Relaxed structures from a DFT study of Sc on Si's site in Si3N4 (P63/m)

They can include metastable forms and reference structures, such as a clean host or a free molecule. Learned potentials proposed many of the starting structures, and made any amorphous part.

A periodic cell (N96ScSi71, net moment 1 μB), relaxed in HSE06:
168
Lattice="0 -13.1593 0 11.3963 -6.5797 0 -3.7988 6.5797 11.6104" pbc="T T T"
N 8.616 -15.315 0.729
Si 5.386 -14.679 0.725
Si 10.03 -14.324 0.73
N 5.205 -12.956 0.722
N 1.364 -11.2 0.719
N 8.982 -11.187 0.748
Si -0.217 -10.501 0.722
Si 7.393 -10.493 0.746
N -0.002 -8.79 0.705
N 4.816 -8.759 0.713
Si 1.585 -8.109 0.713
Si 9.202 -8.081 0.731
Si 6.191 -7.69 0.661
N 1.418 -6.383 0.718
N 9.016 -6.365 0.72
N 5.172 -4.495 0.674
Si 3.573 -3.875 0.709
N 1.036 -2.187 0.711
N 3.787 -2.167 0.728
Si 2.414 -1.138 0.719
N 7.594 -8.759 0.817
N 6.212 -6.616 1.926
N 3.787 -10.99 2.14
Si 6.011 -4.968 2.116
N 10.374 -17.582 2.178
Si 7.82 -15.788 2.187
N 6.225 -15.112 2.181
N 2.373 -13.369 2.176
N 10.041 -13.387 2.174
Si 5.161 -12.018 2.174
Si 9.844 -11.678 2.173
Si 2.2 -11.647 2.169
N 6.593 -11.028 2.184
Si 3.987 -9.27 2.172
N 2.402 -8.569 2.157
N 10.089 -8.52 2.159
Si 1.406 -5.444 2.175
Si 8.948 -5.412 2.168
N 0.023 -4.402 2.175
N 2.795 -4.408 2.171
N 7.613 -4.33 2.185
Si 0.254 -2.696 2.164
N 8.62 -15.281 3.635
Si 5.387 -14.677 3.632
Si 10.046 -14.312 3.638
N 5.191 -12.957 3.63
N 9.006 -11.332 3.634
N 1.372 -11.195 3.622
Si 7.44 -10.65 3.631
Si -0.211 -10.497 3.624
N 7.811 -8.953 3.624
N 0.008 -8.788 3.629
N 4.706 -8.833 3.628
Si 1.602 -8.119 3.628
Si 9.318 -8.087 3.624
Sc 6.257 -7.598 3.628
N 1.436 -6.389 3.629
N 8.933 -6.393 3.626
N 5.193 -4.607 3.63
Si 3.603 -3.917 3.63
N 1.042 -2.2 3.623
N 3.804 -2.199 3.629
Si 2.427 -1.16 3.62
Si 5.161 -12.018 5.085
Si 2.2 -11.647 5.074
N 3.788 -10.99 5.113
N 6.594 -11.028 5.077
Si 3.987 -9.27 5.084
N 2.403 -8.568 5.099
N -1.356 -6.807 5.104
Si 1.405 -5.444 5.084
Si 8.948 -5.412 5.085
Si -1.553 -5.099 5.096
Si 6.011 -4.968 5.144
N 0.022 -4.403 5.08
N 2.796 -4.409 5.089
N 7.614 -4.328 5.08
Si 0.253 -2.697 5.081
Si 7.821 -2.627 5.083
N 6.225 -1.953 5.084
N -1.309 -1.942 5.09
N 2.373 -0.21 5.063
N -1.023 2.158 5.07
N 6.211 -6.616 5.33
N 7.593 -8.759 6.438
N 8.614 -15.31 6.543
N 5.207 -12.957 6.537
N 1.363 -11.199 6.521
N 8.981 -11.19 6.522
Si -0.218 -10.499 6.526
Si 7.392 -10.493 6.517
N 4.818 -8.761 6.543
Si 1.586 -8.109 6.544
Si 9.2 -8.081 6.519
N 1.418 -6.382 6.541
N 9.014 -6.366 6.532
N 1.035 -2.19 6.532
N 3.787 -2.168 6.533
Si 5.386 -1.52 6.539
Si 2.412 -1.141 6.515
N -0.001 -8.788 6.55
Si -1.364 -7.742 6.552
Si 6.191 -7.691 6.595
N 5.173 -4.495 6.587
Si 3.573 -3.876 6.551
Si 5.176 -12.002 7.979
N 3.797 -10.966 7.991
N 6.582 -10.977 7.969
Si 4.01 -9.252 7.993
N 2.425 -8.551 7.994
N -1.402 -6.781 7.991
Si 1.379 -5.427 7.988
Si -1.591 -5.06 7.983
Si 5.999 -5.046 8.005
N -0.003 -4.391 7.975
N 2.771 -4.395 7.998
N 7.595 -4.383 7.988
Si 0.208 -2.68 7.973
Si 7.805 -2.668 7.984
N -1.38 -1.972 7.968
N 6.224 -1.96 7.99
N 2.38 -0.196 7.956
Si -2.424 1.158 7.985
Si 2.204 1.527 7.971
N -1.027 2.178 7.979
N 6.17 -6.774 8.056
Si 7.382 -10.484 9.427
N -0.003 -8.765 9.441
N 7.593 -8.769 9.407
Si 1.591 -8.096 9.441
Si -1.382 -7.728 9.439
N 1.413 -6.37 9.44
N -2.431 -4.605 9.428
Si 3.584 -3.901 9.448
N 1.012 -2.179 9.417
Si -2.211 -1.518 9.424
Si 5.387 -1.512 9.436
Si 2.405 -1.15 9.392
N -2.388 0.204 9.431
N 5.21 0.21 9.43
N 1.367 1.984 9.413
Si -0.216 2.681 9.426
N -2.785 4.411 9.434
N 4.816 -8.762 9.451
Si 6.207 -7.733 9.47
N 5.167 -4.599 9.461
N 3.793 -2.185 9.452
N 2.37 -0.195 10.81
Si 5.173 -12.001 10.878
N 3.795 -10.966 10.891
N 6.574 -10.983 10.876
Si 4.005 -9.252 10.896
N 2.429 -8.538 10.889
N -1.418 -6.775 10.882
N 6.196 -6.781 10.91
Si 1.378 -5.422 10.889
Si -1.593 -5.053 10.879
Si 6.007 -5.06 10.899
N -0.002 -4.386 10.871
N 2.781 -4.394 10.904
N 7.596 -4.388 10.887
Si 0.21 -2.672 10.875
Si 7.808 -2.676 10.88
N -1.379 -1.976 10.87
N 6.219 -1.969 10.89
Si -2.419 1.152 10.883
Si 2.198 1.533 10.865
N -1.029 2.183 10.875

A periodic cell (N96ScSi71, charge -1), relaxed in HSE06:
168
Lattice="0 -13.1593 0 11.3963 -6.5797 0 -3.7988 6.5797 11.6104" pbc="T T T"
Si 6.209 -7.699 0.647
N 8.615 -15.316 0.73
Si 5.386 -14.676 0.727
Si 10.029 -14.321 0.736
N 5.202 -12.956 0.722
N 1.363 -11.2 0.72
N 8.977 -11.184 0.748
Si -0.22 -10.501 0.726
Si 7.386 -10.476 0.741
N -0.003 -8.789 0.717
N 4.817 -8.757 0.711
N 7.595 -8.759 0.705
Si 1.585 -8.11 0.716
Si 9.192 -8.092 0.727
N 1.415 -6.382 0.719
N 9.017 -6.368 0.719
N 5.172 -4.5 0.675
Si 3.574 -3.877 0.71
N 1.039 -2.191 0.71
N 3.788 -2.169 0.726
Si 2.413 -1.141 0.719
N 6.225 -6.628 1.915
N 3.789 -10.989 2.139
Si 6.015 -4.987 2.114
N 10.372 -17.583 2.18
Si 7.819 -15.795 2.187
N 6.227 -15.111 2.181
N 2.372 -13.37 2.174
N 10.037 -13.382 2.177
Si 5.176 -12.007 2.174
Si 9.829 -11.667 2.181
Si 2.205 -11.646 2.169
N 6.592 -11.017 2.18
Si 3.995 -9.266 2.175
N 2.403 -8.569 2.158
N 10.086 -8.513 2.155
Si 1.398 -5.439 2.176
Si 8.947 -5.426 2.174
N 0.018 -4.398 2.173
N 2.796 -4.412 2.171
N 7.613 -4.334 2.183
Si 0.238 -2.686 2.164
N 8.62 -15.285 3.635
Si 5.388 -14.671 3.631
Si 10.044 -14.309 3.64
N 5.191 -12.953 3.63
N 8.992 -11.325 3.635
N 1.373 -11.194 3.621
Si 7.439 -10.557 3.631
Si -0.213 -10.498 3.625
N 7.795 -8.935 3.625
N 0.007 -8.787 3.633
N 4.706 -8.825 3.629
Si 1.603 -8.118 3.629
Si 9.249 -8.133 3.625
Sc 6.307 -7.626 3.628
N 1.432 -6.388 3.629
N 8.932 -6.398 3.627
N 5.196 -4.615 3.63
Si 3.607 -3.921 3.629
N 1.042 -2.203 3.622
N 3.806 -2.201 3.625
Si 2.424 -1.164 3.618
Si 5.176 -12.008 5.085
Si 2.205 -11.646 5.072
N 3.789 -10.989 5.114
N 6.592 -11.016 5.082
Si 3.995 -9.266 5.083
N 2.403 -8.568 5.1
N -1.359 -6.802 5.104
Si 1.397 -5.439 5.082
Si 8.947 -5.426 5.08
Si -1.568 -5.089 5.09
Si 6.015 -4.986 5.146
N 0.017 -4.399 5.081
N 2.797 -4.413 5.087
N 7.614 -4.333 5.082
Si 0.237 -2.687 5.08
Si 7.82 -2.634 5.081
N 6.227 -1.951 5.082
N -1.311 -1.934 5.095
N 2.371 -0.211 5.06
N -1.025 2.158 5.07
N 6.224 -6.627 5.341
N 8.616 -15.312 6.541
N 5.203 -12.957 6.537
N 1.362 -11.197 6.519
N 8.975 -11.189 6.525
Si -0.22 -10.499 6.524
Si 7.386 -10.476 6.523
N 4.817 -8.757 6.547
N 7.594 -8.76 6.547
Si 1.586 -8.109 6.543
Si 9.191 -8.092 6.524
Si -1.366 -7.739 6.549
N 1.414 -6.382 6.539
N 9.017 -6.368 6.535
Si 3.575 -3.878 6.547
N 1.038 -2.196 6.533
N 3.788 -2.17 6.522
Si 5.386 -1.517 6.535
Si 2.411 -1.144 6.511
N -0.002 -8.787 6.552
Si 6.208 -7.699 6.608
N 5.174 -4.499 6.586
N 2.375 -0.195 7.949
Si 5.176 -12.004 7.981
N 3.795 -10.967 7.993
N 6.579 -10.984 7.979
Si 4.013 -9.252 7.992
N 2.425 -8.551 7.995
N -1.404 -6.779 7.99
Si 1.377 -5.428 7.986
Si -1.595 -5.057 7.98
Si 5.997 -5.047 8.008
N -0.004 -4.391 7.977
N 2.772 -4.401 7.993
N 7.595 -4.384 7.989
Si 0.209 -2.679 7.974
Si 7.806 -2.669 7.982
N -1.373 -1.969 7.977
N 6.227 -1.957 7.986
Si -2.425 1.154 7.982
Si 2.203 1.527 7.968
N -1.028 2.178 7.979
N 6.163 -6.771 8.068
Si 7.379 -10.482 9.431
N -0.004 -8.765 9.441
N 7.592 -8.769 9.444
Si 1.591 -8.097 9.44
Si -1.382 -7.728 9.437
N 1.408 -6.373 9.437
N -2.432 -4.605 9.429
Si 3.582 -3.9 9.445
N 1.016 -2.184 9.417
N 3.793 -2.186 9.416
Si -2.211 -1.521 9.427
Si 5.386 -1.516 9.433
Si 2.407 -1.151 9.386
N -2.389 0.203 9.432
N 5.205 0.207 9.432
N 1.366 1.988 9.41
Si -0.218 2.68 9.425
N -2.78 4.408 9.431
N 4.816 -8.762 9.453
Si 6.209 -7.732 9.478
N 5.167 -4.593 9.462
N 2.362 -0.192 10.798
Si 5.171 -12.006 10.883
N 3.793 -10.967 10.89
N 6.572 -10.986 10.88
Si 4.005 -9.254 10.898
N 2.428 -8.538 10.889
N -1.419 -6.775 10.881
N 6.193 -6.778 10.916
Si 1.379 -5.423 10.888
Si -1.594 -5.052 10.879
Si 6.003 -5.055 10.904
N -0.003 -4.387 10.87
N 2.78 -4.403 10.896
N 7.596 -4.388 10.886
Si 0.213 -2.672 10.878
Si 7.809 -2.675 10.879
N -1.376 -1.975 10.874
N 6.227 -1.964 10.881
Si -2.422 1.151 10.882
Si 2.196 1.531 10.863
N -1.028 2.181 10.875

A periodic cell (N96ScSi71, net moment 1 μB), relaxed in DD-r2SCAN (24.8% exact exchange):
168
Lattice="0 -13.1054 0 11.3496 -6.5527 0 -3.7832 6.5527 11.5686" pbc="T T T"
N 8.578 -15.254 0.727
Si 5.362 -14.615 0.723
Si 9.987 -14.268 0.728
N 5.183 -12.901 0.72
N 1.359 -11.156 0.717
N 8.946 -11.143 0.746
Si -0.215 -10.459 0.72
Si 7.364 -10.448 0.742
N -0.002 -8.755 0.705
N 4.794 -8.725 0.71
Si 1.577 -8.074 0.711
Si 9.16 -8.046 0.728
Si 6.165 -7.663 0.658
N 1.411 -6.355 0.716
N 8.977 -6.337 0.718
N 5.153 -4.478 0.672
Si 3.56 -3.859 0.707
N 1.028 -2.179 0.71
N 3.771 -2.158 0.726
Si 2.401 -1.137 0.717
N 7.562 -8.723 0.814
N 6.186 -6.59 1.915
N 3.77 -10.945 2.133
N 2.389 -8.534 2.15
Si 5.987 -4.95 2.107
N 10.333 -17.509 2.171
Si 7.785 -15.722 2.179
N 6.197 -15.048 2.174
N 2.363 -13.317 2.168
N 9.999 -13.335 2.167
Si 5.14 -11.966 2.166
Si 2.191 -11.603 2.162
Si 9.804 -11.633 2.165
N 6.567 -10.981 2.177
Si 3.967 -9.232 2.164
N 10.043 -8.485 2.151
Si 1.401 -5.42 2.168
Si 8.911 -5.387 2.16
N 0.022 -4.384 2.168
N 2.785 -4.389 2.164
N 7.581 -4.311 2.177
Si 0.249 -2.685 2.156
N 8.582 -15.22 3.622
Si 5.363 -14.614 3.619
Si 10.003 -14.256 3.626
N 5.169 -12.901 3.617
N 8.97 -11.287 3.622
N 1.368 -11.151 3.609
Si 7.409 -10.618 3.618
Si -0.209 -10.454 3.612
N 7.782 -8.92 3.613
N 0.007 -8.752 3.617
N 4.683 -8.802 3.616
Si 1.594 -8.084 3.616
Si 9.286 -8.047 3.612
Sc 6.224 -7.563 3.616
N 1.429 -6.361 3.617
N 8.894 -6.365 3.614
N 5.174 -4.59 3.618
Si 3.59 -3.902 3.617
N 1.034 -2.193 3.61
N 3.788 -2.19 3.616
Si 2.414 -1.158 3.607
N 2.363 -0.212 5.045
Si 5.14 -11.967 5.068
Si 2.191 -11.603 5.056
N 6.568 -10.982 5.06
N 3.771 -10.946 5.095
Si 3.968 -9.233 5.068
N 2.39 -8.533 5.081
N -1.351 -6.782 5.086
Si 1.401 -5.42 5.066
Si 8.912 -5.387 5.069
Si -1.547 -5.081 5.079
Si 5.987 -4.949 5.128
N 0.021 -4.385 5.062
N 2.785 -4.39 5.071
N 7.582 -4.31 5.062
Si 0.248 -2.686 5.064
Si 7.785 -2.616 5.065
N -1.308 -1.933 5.073
N 6.196 -1.943 5.066
N -1.017 2.15 5.052
N 6.185 -6.59 5.315
N 7.561 -8.724 6.415
N 8.576 -15.249 6.52
N 5.184 -12.902 6.514
N 1.358 -11.154 6.498
N 8.945 -11.145 6.499
Si -0.215 -10.456 6.503
Si 7.364 -10.449 6.496
N -0.002 -8.753 6.527
N 4.795 -8.727 6.521
Si 1.578 -8.073 6.521
Si 9.158 -8.046 6.497
Si -1.361 -7.713 6.529
N 1.411 -6.354 6.518
N 8.975 -6.337 6.509
Si 3.561 -3.861 6.528
N 1.027 -2.183 6.509
N 3.771 -2.159 6.509
Si 5.361 -1.511 6.516
Si 2.399 -1.139 6.493
Si 6.165 -7.664 6.572
N 5.154 -4.478 6.565
N 6.556 -10.931 7.942
N -0.004 -4.373 7.947
Si 0.203 -2.669 7.945
N -1.378 -1.964 7.941
N 2.369 -0.198 7.927
Si 2.195 1.517 7.943
Si 5.156 -11.951 7.951
N 3.78 -10.922 7.963
Si 3.99 -9.214 7.965
N 2.412 -8.515 7.966
N -1.397 -6.756 7.962
N 6.144 -6.75 8.028
Si 1.375 -5.403 7.959
Si -1.585 -5.043 7.955
Si 5.974 -5.029 7.978
N 2.761 -4.376 7.969
N 7.563 -4.366 7.96
Si 7.769 -2.657 7.956
N 6.195 -1.951 7.962
Si -2.413 1.155 7.957
N -1.022 2.17 7.951
Si 7.354 -10.441 9.394
N -0.004 -8.729 9.408
N 4.794 -8.728 9.417
N 7.561 -8.734 9.378
Si 1.583 -8.06 9.407
Si -1.379 -7.699 9.405
Si 6.18 -7.704 9.437
N 1.406 -6.342 9.406
N -2.42 -4.588 9.394
N 5.147 -4.581 9.427
Si 3.571 -3.886 9.414
N 1.005 -2.172 9.383
N 3.776 -2.177 9.415
Si -2.204 -1.51 9.391
Si 5.362 -1.504 9.402
Si 2.393 -1.148 9.359
N -2.38 0.205 9.398
N 5.188 0.211 9.397
N 1.362 1.974 9.379
Si -0.214 2.669 9.393
N -2.776 4.391 9.401
Si 5.152 -11.95 10.84
N 6.548 -10.938 10.838
N -1.413 -6.75 10.843
Si -1.587 -5.036 10.841
N -0.003 -4.368 10.833
N 7.564 -4.371 10.849
Si 0.206 -2.661 10.836
Si 7.772 -2.665 10.842
N -1.376 -1.968 10.832
N 2.36 -0.197 10.771
Si -2.408 1.149 10.844
Si 2.189 1.524 10.826
N -1.023 2.175 10.837
N 3.778 -10.922 10.852
Si 3.985 -9.214 10.858
N 2.415 -8.502 10.85
N 6.17 -6.756 10.871
Si 1.373 -5.398 10.85
Si 5.983 -5.042 10.86
N 2.771 -4.375 10.865
N 6.19 -1.96 10.851

A periodic cell (N96ScSi71, charge -1), relaxed in DD-r2SCAN (24.8% exact exchange):
168
Lattice="0 -13.1054 0 11.3496 -6.5527 0 -3.7832 6.5527 11.5686" pbc="T T T"
Si 6.181 -7.671 0.645
N 8.578 -15.255 0.728
Si 5.362 -14.613 0.725
Si 9.986 -14.265 0.734
N 5.18 -12.901 0.72
N 1.359 -11.156 0.718
N 8.942 -11.14 0.746
Si -0.217 -10.459 0.724
Si 7.359 -10.434 0.739
N -0.003 -8.754 0.715
N 4.795 -8.723 0.709
N 7.564 -8.724 0.704
Si 1.577 -8.074 0.714
Si 9.154 -8.056 0.725
N 1.409 -6.354 0.717
N 8.979 -6.34 0.717
N 5.153 -4.482 0.672
Si 3.562 -3.862 0.708
N 1.032 -2.184 0.708
N 3.773 -2.16 0.725
Si 2.401 -1.139 0.717
N 6.198 -6.602 1.905
N 3.774 -10.944 2.132
N 10.043 -8.477 2.148
Si 5.991 -4.969 2.107
N 10.332 -17.511 2.174
Si 7.784 -15.729 2.18
N 6.199 -15.047 2.173
N 2.363 -13.318 2.167
N 9.996 -13.33 2.17
Si 5.156 -11.956 2.167
Si 2.196 -11.601 2.162
Si 9.789 -11.623 2.174
N 6.567 -10.971 2.173
Si 3.976 -9.228 2.168
N 2.391 -8.533 2.151
Si 1.393 -5.415 2.168
Si 8.912 -5.402 2.167
N 0.017 -4.381 2.166
N 2.786 -4.393 2.163
N 7.582 -4.316 2.176
Si 0.234 -2.674 2.157
N 8.583 -15.224 3.622
Si 5.364 -14.608 3.618
Si 10.001 -14.253 3.627
N 5.169 -12.898 3.617
N 8.957 -11.28 3.623
N 1.369 -11.149 3.608
Si -0.21 -10.456 3.613
Si 7.41 -10.515 3.619
N 7.765 -8.901 3.613
N 0.007 -8.751 3.62
N 4.684 -8.792 3.617
Si 1.596 -8.083 3.617
Si 9.21 -8.098 3.613
Sc 6.281 -7.594 3.616
N 1.425 -6.36 3.617
N 8.892 -6.37 3.615
N 5.176 -4.598 3.618
Si 3.595 -3.906 3.616
N 1.035 -2.196 3.61
N 3.79 -2.192 3.613
Si 2.412 -1.162 3.606
N 2.362 -0.213 5.042
Si 5.156 -11.957 5.067
Si 2.196 -11.601 5.055
N 6.567 -10.971 5.065
N 3.773 -10.944 5.096
Si 3.976 -9.228 5.066
N 2.391 -8.532 5.082
N -1.353 -6.777 5.086
Si 1.393 -5.415 5.065
Si 8.912 -5.401 5.063
Si -1.561 -5.071 5.072
Si 5.991 -4.968 5.128
N 0.017 -4.381 5.064
N 2.787 -4.394 5.069
N 7.582 -4.315 5.065
Si 0.233 -2.676 5.063
Si 7.785 -2.622 5.064
N -1.308 -1.925 5.078
N 6.199 -1.942 5.064
N -1.019 2.149 5.053
N 6.198 -6.601 5.327
N 8.578 -15.251 6.518
N 5.181 -12.901 6.514
N 1.359 -11.152 6.496
N 8.941 -11.145 6.502
Si -0.217 -10.457 6.501
Si 7.358 -10.435 6.5
N -0.002 -8.752 6.528
N 4.795 -8.724 6.525
N 7.563 -8.724 6.524
Si 1.579 -8.073 6.52
Si 9.152 -8.057 6.501
Si -1.362 -7.71 6.526
N 1.408 -6.354 6.516
N 8.979 -6.34 6.512
Si 3.563 -3.863 6.525
N 1.032 -2.188 6.51
N 3.772 -2.161 6.499
Si 5.362 -1.508 6.512
Si 2.399 -1.142 6.488
Si 6.181 -7.671 6.586
N 5.155 -4.481 6.564
N -0.004 -4.374 7.948
Si 0.205 -2.668 7.946
N -1.369 -1.96 7.949
N 2.365 -0.197 7.921
Si 2.195 1.518 7.94
Si 5.157 -11.953 7.953
N 3.779 -10.922 7.965
N 6.554 -10.938 7.951
Si 3.993 -9.214 7.964
N 2.412 -8.515 7.967
N -1.398 -6.755 7.962
N 6.138 -6.746 8.04
Si 1.373 -5.404 7.958
Si -1.588 -5.039 7.952
Si 5.973 -5.03 7.98
N 2.763 -4.382 7.965
N 7.563 -4.366 7.961
Si 7.771 -2.658 7.954
N 6.199 -1.948 7.957
Si -2.414 1.151 7.954
N -1.022 2.17 7.951
Si 7.351 -10.44 9.398
N -0.004 -8.73 9.408
N 4.794 -8.728 9.42
N 7.561 -8.734 9.411
Si 1.583 -8.061 9.407
Si -1.379 -7.699 9.404
Si 6.182 -7.702 9.445
N 1.402 -6.345 9.404
N -2.42 -4.588 9.396
N 5.148 -4.576 9.429
Si 3.569 -3.884 9.412
N 1.01 -2.176 9.384
N 3.777 -2.177 9.382
Si -2.203 -1.513 9.394
Si 5.363 -1.507 9.4
Si 2.395 -1.149 9.353
N -2.38 0.205 9.399
N 5.183 0.208 9.398
N 1.363 1.978 9.377
Si -0.214 2.669 9.392
N -2.771 4.388 9.398
Si 5.152 -11.955 10.844
N 6.547 -10.94 10.842
N -1.413 -6.75 10.843
Si 1.374 -5.399 10.85
Si -1.587 -5.035 10.841
N -0.004 -4.369 10.832
N 7.565 -4.37 10.847
Si 0.209 -2.661 10.839
Si 7.774 -2.663 10.841
N -1.373 -1.967 10.836
N 6.2 -1.955 10.843
N 2.352 -0.194 10.759
Si -2.41 1.148 10.844
Si 2.188 1.521 10.825
N -1.022 2.173 10.837
N 3.777 -10.922 10.851
Si 3.986 -9.216 10.859
N 2.416 -8.502 10.851
N 6.167 -6.753 10.878
Si 5.979 -5.037 10.866
N 2.77 -4.384 10.857

A periodic cell (N96ScSi71, net moment 1 μB), relaxed in r2SCAN:
168
Lattice="0 -13.173 0 11.4081 -6.5865 0 -3.8027 6.5865 11.6245" pbc="T T T"
N 8.622 -15.332 0.731
Si 5.39 -14.69 0.728
Si 10.037 -14.341 0.734
N 5.209 -12.967 0.724
N 1.366 -11.214 0.721
N 8.991 -11.201 0.749
Si -0.216 -10.513 0.724
Si 7.401 -10.506 0.746
N -0.003 -8.799 0.708
N 4.818 -8.769 0.713
Si 1.585 -8.115 0.715
Si 9.212 -8.087 0.731
Si 6.195 -7.702 0.658
N 1.418 -6.388 0.72
N 9.024 -6.371 0.722
N 5.178 -4.505 0.676
Si 3.579 -3.881 0.711
N 1.034 -2.191 0.713
N 3.791 -2.17 0.73
Si 2.414 -1.143 0.721
N 7.601 -8.769 0.783
N 6.224 -6.629 1.924
N 3.791 -11.001 2.144
Si 6.019 -4.982 2.119
N 10.386 -17.6 2.182
Si 7.825 -15.805 2.191
N 6.23 -15.126 2.184
N 2.375 -13.385 2.179
N 10.049 -13.402 2.178
Si 5.171 -12.025 2.178
Si 2.204 -11.662 2.173
Si 9.85 -11.691 2.18
N 6.6 -11.035 2.188
Si 3.99 -9.277 2.177
N 2.402 -8.577 2.16
N 10.095 -8.527 2.162
Si 1.407 -5.447 2.179
Si 8.959 -5.419 2.174
N 0.021 -4.406 2.178
N 2.8 -4.414 2.174
N 7.62 -4.335 2.187
Si 0.247 -2.696 2.168
N 8.626 -15.299 3.64
Si 5.392 -14.688 3.637
Si 10.053 -14.329 3.644
N 5.195 -12.968 3.635
N 9.012 -11.34 3.639
N 1.375 -11.208 3.626
Si 7.45 -10.63 3.636
Si -0.21 -10.509 3.629
N 7.813 -8.956 3.63
N 0.007 -8.797 3.634
N 4.709 -8.842 3.633
Si 1.603 -8.125 3.634
Si 9.301 -8.106 3.629
Sc 6.275 -7.614 3.633
N 1.436 -6.394 3.634
N 8.939 -6.4 3.631
N 5.2 -4.618 3.635
Si 3.61 -3.923 3.634
N 1.041 -2.205 3.627
N 3.808 -2.202 3.634
Si 2.426 -1.165 3.624
Si 5.172 -12.026 5.091
Si 2.204 -11.662 5.08
N 3.792 -11.001 5.119
N 6.601 -11.035 5.084
Si 3.99 -9.278 5.09
N 2.404 -8.576 5.106
N -1.36 -6.815 5.11
Si 1.407 -5.447 5.09
Si 8.959 -5.418 5.089
Si -1.559 -5.105 5.1
N 0.02 -4.407 5.086
N 2.8 -4.414 5.095
N 7.621 -4.334 5.088
Si 0.245 -2.697 5.086
Si 7.825 -2.631 5.089
N 6.229 -1.954 5.09
N -1.315 -1.941 5.097
N 2.375 -0.213 5.069
N -1.023 2.16 5.076
Si 6.019 -4.982 5.151
N 6.223 -6.628 5.342
N 5.211 -12.968 6.545
N 1.365 -11.212 6.529
N 8.99 -11.203 6.531
Si -0.216 -10.51 6.533
Si 7.4 -10.507 6.527
N 7.601 -8.77 6.481
Si 9.21 -8.088 6.529
N 1.418 -6.387 6.549
N 9.023 -6.371 6.541
N 1.033 -2.195 6.54
N 3.79 -2.171 6.541
Si 5.389 -1.518 6.546
Si 2.412 -1.145 6.522
N 8.621 -15.327 6.551
N -0.002 -8.797 6.558
N 4.819 -8.77 6.553
Si 1.586 -8.115 6.551
Si -1.369 -7.752 6.559
Si 6.196 -7.702 6.607
N 5.18 -4.504 6.595
Si 3.58 -3.882 6.558
Si 5.181 -12.013 7.99
N 3.799 -10.978 8.001
N 6.589 -10.991 7.982
Si 4.011 -9.262 8.003
N 2.425 -8.559 8.005
N -1.405 -6.79 8.001
Si 1.381 -5.432 7.997
Si -1.593 -5.069 7.993
Si 6.005 -5.054 8.016
N -0.004 -4.396 7.985
N 2.776 -4.4 8.007
N 7.602 -4.388 7.998
Si 0.205 -2.684 7.983
Si 7.81 -2.67 7.994
N -1.381 -1.972 7.981
N 6.228 -1.961 8
N 2.38 -0.199 7.964
Si -2.426 1.161 7.994
Si 2.206 1.526 7.98
N -1.027 2.181 7.989
N 6.174 -6.783 8.069
Si 7.392 -10.497 9.44
N 7.6 -8.779 9.424
N -2.432 -4.612 9.44
N 1.011 -2.184 9.429
Si -2.214 -1.517 9.437
Si 5.391 -1.511 9.448
Si 2.404 -1.153 9.403
N -2.392 0.206 9.443
N 5.213 0.211 9.443
N 1.369 1.985 9.424
Si -0.215 2.683 9.438
N -2.789 4.414 9.446
N -0.004 -8.774 9.453
N 4.818 -8.773 9.463
Si 1.591 -8.102 9.453
Si -1.386 -7.739 9.45
Si 6.21 -7.743 9.484
N 1.413 -6.376 9.451
N 5.173 -4.604 9.474
Si 3.589 -3.907 9.46
N 3.796 -2.188 9.46
N 2.369 -0.197 10.82
Si 5.178 -12.012 10.893
N 3.797 -10.978 10.904
N 6.582 -10.995 10.89
Si 4.005 -9.262 10.911
N 2.428 -8.546 10.903
N -1.42 -6.785 10.896
N 6.201 -6.79 10.925
Si 1.379 -5.427 10.903
Si -1.596 -5.062 10.893
Si 6.014 -5.068 10.914
N -0.004 -4.391 10.885
N 2.784 -4.401 10.916
N 7.603 -4.393 10.901
Si 0.206 -2.675 10.889
Si 7.814 -2.679 10.894
N -1.382 -1.977 10.884
N 6.226 -1.969 10.902
Si -2.421 1.154 10.897
Si 2.199 1.533 10.878
N -1.029 2.186 10.889
